Relaxed structures from a DFT study of the Zr vacancy on Si-terminated C49 ZrSi2(021)

They can include metastable forms and reference structures, such as a clean host or a free molecule. Learned potentials proposed many of the starting structures, and made any amorphous part.

A slab (Si108Zr53), relaxed in r2SCAN with the first 54 atoms held:
161
Lattice="16.5951 -8.288 0 0 16.5759 0 0 0 24" pbc="T T F"
Si 11.063 -4.517 6.5
Si 14.751 -4.517 6.5
Si 1.844 3.771 6.5
Si 5.532 3.771 6.5
Si 9.22 3.771 6.5
Si 12.907 3.771 6.5
Si 0 12.059 6.5
Si 3.688 12.059 6.5
Si 7.376 12.059 6.5
Si 1.844 0.32 6.841
Si 5.532 0.319 6.841
Si 9.22 0.319 6.841
Si 12.907 0.319 6.841
Si 0 8.607 6.841
Si 3.688 8.607 6.841
Si 7.376 8.607 6.841
Si 11.063 8.607 6.841
Si 14.751 8.607 6.841
Zr 5.532 -2.416 7.536
Zr 9.22 -2.416 7.536
Zr 12.907 -2.416 7.536
Zr 0 5.872 7.536
Zr 3.688 5.872 7.536
Zr 7.376 5.872 7.536
Zr 11.063 5.872 7.536
Zr 14.751 5.872 7.536
Zr 1.844 14.16 7.536
Zr 12.907 -6.051 7.787
Zr 0 2.237 7.787
Zr 3.688 2.237 7.787
Zr 7.376 2.237 7.787
Zr 11.063 2.237 7.787
Zr 14.751 2.237 7.787
Zr 1.844 10.525 7.787
Zr 5.532 10.525 7.787
Zr 9.22 10.525 7.787
Si 3.688 -0.498 8.482
Si 7.376 -0.498 8.482
Si 11.063 -0.498 8.482
Si 14.751 -0.498 8.482
Si 1.844 7.79 8.482
Si 5.532 7.79 8.482
Si 9.22 7.79 8.482
Si 12.907 7.79 8.482
Si 0 16.078 8.482
Si 11.063 -3.95 8.824
Si 14.751 -3.95 8.824
Si 1.844 4.338 8.824
Si 5.532 4.338 8.824
Si 9.219 4.338 8.824
Si 12.907 4.338 8.824
Si 0 12.626 8.824
Si 3.688 12.626 8.824
Si 7.376 12.626 8.824
Si 14.747 -6.154 9.794
Si 1.843 2.132 9.793
Si 5.531 2.113 9.763
Si 9.224 2.137 9.795
Si 12.909 2.147 9.806
Si 0.001 10.434 9.811
Si 3.685 10.434 9.811
Si 7.376 10.438 9.81
Si 11.061 10.434 9.801
Si 5.535 -1.325 10.144
Si 9.224 -1.323 10.135
Si 12.902 -1.313 10.134
Si 16.572 -1.313 10.124
Si 3.688 6.985 10.122
Si 7.4 6.98 10.121
Si 11.07 6.97 10.13
Si 14.753 6.968 10.141
Si 1.84 15.258 10.155
Zr 16.593 -4.062 10.829
Zr 9.222 -4.048 10.805
Zr 12.9 -4.039 10.807
Zr 3.7 4.243 10.849
Zr 7.373 4.228 10.817
Zr 11.063 4.244 10.809
Zr 14.752 4.243 10.813
Zr 1.845 12.532 10.82
Zr 5.529 12.528 10.816
Zr 3.693 0.607 11.125
Zr 7.389 0.603 11.129
Zr 11.069 0.614 11.127
Zr 14.745 0.62 11.126
Zr 1.838 8.89 11.139
Zr 5.543 8.904 11.131
Zr 9.223 8.907 11.122
Zr 12.898 8.9 11.122
Zr 0.005 0.629 11.156
Si 7.383 -2.126 11.763
Si 11.068 -2.116 11.77
Si 14.772 -2.118 11.789
Si 1.829 6.147 11.801
Si 5.542 6.183 11.793
Si 9.204 6.172 11.775
Si 12.898 6.168 11.768
Si 0.001 14.464 11.771
Si 3.691 14.46 11.787
Si 14.706 -5.548 12.13
Si 5.522 2.627 12.106
Si 9.237 2.741 12.136
Si 1.86 2.719 12.189
Si 12.906 2.76 12.161
Si -0.001 11.048 12.166
Si 3.689 11.048 12.166
Si 11.056 11.044 12.151
Si 7.378 11.055 12.166
Si 5.56 0.523 13.137
Si 9.226 0.596 13.127
Si 12.9 0.603 13.128
Si 16.582 0.597 13.123
Si 3.694 8.88 13.118
Si 7.39 8.888 13.116
Si 11.064 8.888 13.125
Si 14.716 8.871 13.121
Si 1.861 0.533 13.171
Si 3.721 5.572 13.348
Si 16.543 -2.926 13.443
Si 7.444 5.374 13.411
Si 9.225 -2.977 13.484
Si 12.901 -2.962 13.494
Si 11.052 5.309 13.503
Si 14.736 5.308 13.498
Si 1.844 13.618 13.513
Si 5.542 13.61 13.505
Zr 16.464 -5.742 14.139
Zr 7.399 2.555 14.127
Zr 12.884 -5.733 14.163
Zr 11.055 2.549 14.169
Zr 14.745 2.552 14.18
Si 4.725 3.574 14.193
Zr 9.227 10.84 14.171
Zr 1.848 10.857 14.178
Zr 5.535 10.851 14.181
Zr 7.427 -1.027 14.34
Zr 1.83 7.358 14.325
Zr 5.553 7.358 14.335
Zr 3.741 -0.98 14.4
Zr 11.065 -1.005 14.355
Zr 14.74 -0.986 14.374
Zr 9.225 7.293 14.364
Zr 12.889 7.268 14.354
Zr 16.549 7.285 14.35
Si 2.592 2.61 14.556
Si 7.38 -3.675 14.982
Si 11.062 -3.66 14.985
Si 14.767 -3.643 14.992
Si 9.18 4.638 14.999
Si 12.901 4.612 14.988
Si 16.587 4.632 14.988
Si 3.698 12.922 14.99
Si 9.208 0.803 15.442
Si 12.893 0.797 15.443
Si 5.607 0.866 15.434
Si 0.003 9.093 15.441
Si 3.688 9.091 15.437
Si 7.371 9.091 15.435
Si 11.061 9.084 15.441
Si 14.693 9.085 15.436
Si 1.743 0.719 15.555

A slab (Si108Zr53), relaxed in r2SCAN with the first 54 atoms held:
161
Lattice="16.5951 -8.288 0 0 16.5759 0 0 0 24" pbc="T T F"
Si 11.063 -4.517 6.5
Si 14.751 -4.517 6.5
Si 1.844 3.771 6.5
Si 5.532 3.771 6.5
Si 9.22 3.771 6.5
Si 12.907 3.771 6.5
Si 0 12.059 6.5
Si 3.688 12.059 6.5
Si 7.376 12.059 6.5
Si 1.844 0.32 6.841
Si 5.532 0.319 6.841
Si 9.22 0.319 6.841
Si 12.907 0.319 6.841
Si 0 8.607 6.841
Si 3.688 8.607 6.841
Si 7.376 8.607 6.841
Si 11.063 8.607 6.841
Si 14.751 8.607 6.841
Zr 5.532 -2.416 7.536
Zr 9.22 -2.416 7.536
Zr 12.907 -2.416 7.536
Zr 0 5.872 7.536
Zr 3.688 5.872 7.536
Zr 7.376 5.872 7.536
Zr 11.063 5.872 7.536
Zr 14.751 5.872 7.536
Zr 1.844 14.16 7.536
Zr 12.907 -6.051 7.787
Zr 0 2.237 7.787
Zr 3.688 2.237 7.787
Zr 7.376 2.237 7.787
Zr 11.063 2.237 7.787
Zr 14.751 2.237 7.787
Zr 1.844 10.525 7.787
Zr 5.532 10.525 7.787
Zr 9.22 10.525 7.787
Si 3.688 -0.498 8.482
Si 7.376 -0.498 8.482
Si 11.063 -0.498 8.482
Si 14.751 -0.498 8.482
Si 1.844 7.79 8.482
Si 5.532 7.79 8.482
Si 9.22 7.79 8.482
Si 12.907 7.79 8.482
Si 0 16.078 8.482
Si 11.063 -3.95 8.824
Si 14.751 -3.95 8.824
Si 1.844 4.338 8.824
Si 5.532 4.338 8.824
Si 9.219 4.338 8.824
Si 12.907 4.338 8.824
Si 0 12.626 8.824
Si 3.688 12.626 8.824
Si 7.376 12.626 8.824
Si 14.748 -6.159 9.799
Si 9.222 2.129 9.799
Si 12.908 2.141 9.805
Si 1.836 2.152 9.818
Si 5.54 2.152 9.818
Si 0.002 10.437 9.811
Si 3.688 10.427 9.807
Si 7.373 10.437 9.811
Si 11.062 10.429 9.806
Si 5.535 -1.324 10.149
Si 9.208 -1.318 10.142
Si 12.878 -1.305 10.121
Si 16.58 -1.31 10.12
Si 3.688 6.997 10.101
Si 7.391 6.978 10.12
Si 11.093 6.983 10.121
Si 14.762 6.97 10.142
Si 1.841 15.251 10.148
Zr 9.222 -4.049 10.817
Zr 12.909 -4.045 10.82
Zr 0.006 4.209 10.799
Zr 7.37 4.209 10.799
Zr 11.062 4.243 10.82
Zr 14.749 4.239 10.817
Zr 3.688 4.255 10.81
Zr 1.847 12.523 10.816
Zr 5.528 12.523 10.816
Zr 0.006 0.607 11.146
Zr 3.688 0.616 11.124
Zr 7.369 0.608 11.146
Zr 11.062 0.616 11.142
Zr 14.752 0.613 11.126
Zr 1.837 8.903 11.123
Zr 5.539 8.903 11.123
Zr 9.219 8.901 11.126
Zr 12.909 8.903 11.142
Si 7.368 -2.125 11.769
Si 11.051 -2.111 11.769
Si 14.742 -2.118 11.768
Si 1.865 6.176 11.785
Si 5.511 6.176 11.786
Si 9.229 6.17 11.768
Si 12.919 6.177 11.769
Si 0.008 14.451 11.769
Si 3.688 14.459 11.779
Si 14.755 -5.555 12.155
Si 1.933 2.738 12.19
Si 5.442 2.738 12.19
Si 9.215 2.733 12.155
Si 12.914 2.731 12.158
Si 0.005 11.03 12.167
Si 3.688 11 12.161
Si 7.371 11.03 12.167
Si 11.057 11.019 12.158
Si 9.208 0.588 13.139
Si 12.932 0.559 13.127
Si 3.688 8.798 13.123
Si 11.039 8.847 13.127
Si 0.009 8.853 13.134
Si 7.366 8.853 13.134
Si 14.763 8.876 13.139
Si 16.565 -2.923 13.235
Si 1.886 0.647 13.174
Si 5.489 0.647 13.174
Si 7.405 5.365 13.234
Si 3.688 5.416 13.317
Si 9.207 -2.972 13.508
Si 12.864 -2.935 13.458
Si 14.764 5.316 13.508
Si 11.106 5.353 13.457
Si 1.851 13.609 13.501
Si 5.525 13.609 13.5
Zr 12.891 -5.752 14.183
Zr 16.583 -5.743 14.183
Zr 7.388 2.546 14.183
Zr 11.079 2.536 14.183
Zr 14.756 2.541 14.165
Zr 1.863 10.815 14.177
Zr 5.513 10.815 14.178
Zr 9.215 10.829 14.166
Zr 3.688 -0.993 14.4
Zr 7.362 -1.012 14.351
Zr 11.066 -0.996 14.367
Zr 14.785 -1.022 14.372
Zr 1.797 7.23 14.376
Zr 5.579 7.23 14.376
Zr 9.185 7.266 14.372
Zr 12.904 7.292 14.367
Zr 0.013 15.563 14.351
Si 14.622 -3.778 14.994
Si 7.356 -3.669 14.985
Si 11.075 -3.664 14.997
Si 9.35 4.51 14.995
Si 12.894 4.624 14.997
Si 0.019 12.906 14.986
Si 3.688 12.898 14.979
Si 9.183 0.8 15.448
Si 12.931 0.776 15.44
Si 3.688 9 15.437
Si 0.018 9.114 15.448
Si 7.357 9.114 15.448
Si 11.039 9.064 15.441
Si 14.788 9.087 15.449
Si 1.877 0.889 15.482
Si 5.497 0.891 15.482
Si 0.181 5.179 15.562
Si 7.194 5.178 15.561

A slab (Si108Zr53), relaxed in r2SCAN with the first 54 atoms held:
161
Lattice="16.5951 -8.288 0 0 16.5759 0 0 0 24" pbc="T T F"
Si 11.063 -4.517 6.5
Si 14.751 -4.517 6.5
Si 1.844 3.771 6.5
Si 5.532 3.771 6.5
Si 9.22 3.771 6.5
Si 12.907 3.771 6.5
Si 0 12.059 6.5
Si 3.688 12.059 6.5
Si 7.376 12.059 6.5
Si 1.844 0.32 6.841
Si 5.532 0.319 6.841
Si 9.22 0.319 6.841
Si 12.907 0.319 6.841
Si 0 8.607 6.841
Si 3.688 8.607 6.841
Si 7.376 8.607 6.841
Si 11.063 8.607 6.841
Si 14.751 8.607 6.841
Zr 5.532 -2.416 7.536
Zr 9.22 -2.416 7.536
Zr 12.907 -2.416 7.536
Zr 0 5.872 7.536
Zr 3.688 5.872 7.536
Zr 7.376 5.872 7.536
Zr 11.063 5.872 7.536
Zr 14.751 5.872 7.536
Zr 1.844 14.16 7.536
Zr 12.907 -6.051 7.787
Zr 0 2.237 7.787
Zr 3.688 2.237 7.787
Zr 7.376 2.237 7.787
Zr 11.063 2.237 7.787
Zr 14.751 2.237 7.787
Zr 1.844 10.525 7.787
Zr 5.532 10.525 7.787
Zr 9.22 10.525 7.787
Si 3.688 -0.498 8.482
Si 7.376 -0.498 8.482
Si 11.063 -0.498 8.482
Si 14.751 -0.498 8.482
Si 1.844 7.79 8.482
Si 5.532 7.79 8.482
Si 9.22 7.79 8.482
Si 12.907 7.79 8.482
Si 0 16.078 8.482
Si 11.063 -3.95 8.824
Si 14.751 -3.95 8.824
Si 1.844 4.338 8.824
Si 5.532 4.338 8.824
Si 9.219 4.338 8.824
Si 12.907 4.338 8.824
Si 0 12.626 8.824
Si 3.688 12.626 8.824
Si 7.376 12.626 8.824
Si 14.748 -6.153 9.802
Si 1.841 2.148 9.814
Si 5.535 2.134 9.798
Si 9.226 2.146 9.812
Si 12.915 2.146 9.815
Si 16.584 2.153 9.798
Si 3.694 10.442 9.798
Si 7.364 10.431 9.809
Si 11.058 10.421 9.797
Si 5.532 -1.323 10.144
Si 9.215 -1.321 10.14
Si 12.886 -1.307 10.125
Si 16.585 -1.308 10.122
Si 3.698 6.977 10.116
Si 7.378 6.972 10.134
Si 11.061 6.965 10.147
Si 14.752 6.969 10.147
Si 1.842 15.252 10.148
Zr 9.217 -4.053 10.816
Zr 12.896 -4.045 10.815
Zr 0.005 4.239 10.817
Zr 3.693 4.24 10.804
Zr 7.383 4.241 10.813
Zr 11.064 4.238 10.816
Zr 14.752 4.241 10.816
Zr 1.84 12.512 10.822
Zr 5.527 12.531 10.813
Zr 0.004 0.62 11.143
Zr 3.683 0.619 11.137
Zr 7.384 0.607 11.129
Zr 11.077 0.61 11.144
Zr 14.767 0.609 11.144
Zr 1.845 8.925 11.06
Zr 5.51 8.899 11.142
Zr 9.2 8.893 11.134
Zr 12.902 8.899 11.138
Si 7.374 -2.121 11.771
Si 11.053 -2.113 11.767
Si 14.764 -2.124 11.793
Si 5.521 6.167 11.777
Si 9.215 6.165 11.779
Si 12.914 6.169 11.772
Si 0.001 14.46 11.78
Si 3.684 14.459 11.774
Si 1.895 6.239 11.91
Si 5.548 2.739 12.142
Si 16.581 2.678 12.147
Si 3.691 10.971 12.148
Si 11.042 11.009 12.139
Si 14.741 -5.535 12.161
Si 12.916 2.745 12.171
Si 1.849 2.761 12.19
Si 9.227 2.753 12.166
Si 7.36 11.039 12.162
Si 5.54 0.572 13.116
Si 9.222 0.586 13.127
Si 12.946 0.565 13.138
Si 0.131 8.743 13.136
Si 3.548 8.746 13.127
Si 11.037 8.844 13.117
Si 7.348 8.867 13.125
Si 14.75 8.881 13.133
Si 1.847 0.602 13.154
Si 16.592 -2.906 13.278
Si 3.785 5.341 13.349
Si 9.22 -2.976 13.503
Si 12.857 -2.942 13.454
Si 7.343 5.309 13.515
Si 11.05 5.31 13.503
Si 14.748 5.32 13.497
Si 1.841 13.605 13.495
Si 5.528 13.596 13.497
Zr 3.773 2.53 14.146
Zr 1.836 10.822 14.128
Zr 12.849 -5.765 14.152
Zr 16.544 -5.721 14.188
Zr 7.379 2.538 14.161
Zr 11.069 2.541 14.18
Zr 14.761 2.554 14.161
Zr 5.511 10.836 14.15
Zr 9.204 10.829 14.158
Zr 3.67 -0.998 14.367
Zr 7.374 -1.014 14.362
Zr 11.072 -0.992 14.376
Zr 14.822 -1.006 14.422
Zr 5.487 7.314 14.423
Zr 9.191 7.28 14.374
Zr 12.903 7.284 14.363
Zr 0.014 15.593 14.376
Si 14.551 -3.83 14.967
Si 11.078 -3.668 14.992
Si 5.439 4.648 15.009
Si 9.207 4.618 14.99
Si 12.913 4.608 14.973
Si 16.588 4.624 14.967
Si 3.692 12.902 14.97
Si 7.361 12.887 14.969
Si 5.532 0.789 15.424
Si 9.212 0.793 15.439
Si 12.953 0.784 15.445
Si 3.471 8.923 15.411
Si 0.195 8.974 15.417
Si 7.336 9.09 15.434
Si 11.04 9.069 15.431
Si 14.743 9.101 15.441
Si 1.859 0.925 15.462
Si 0.042 5.204 15.598
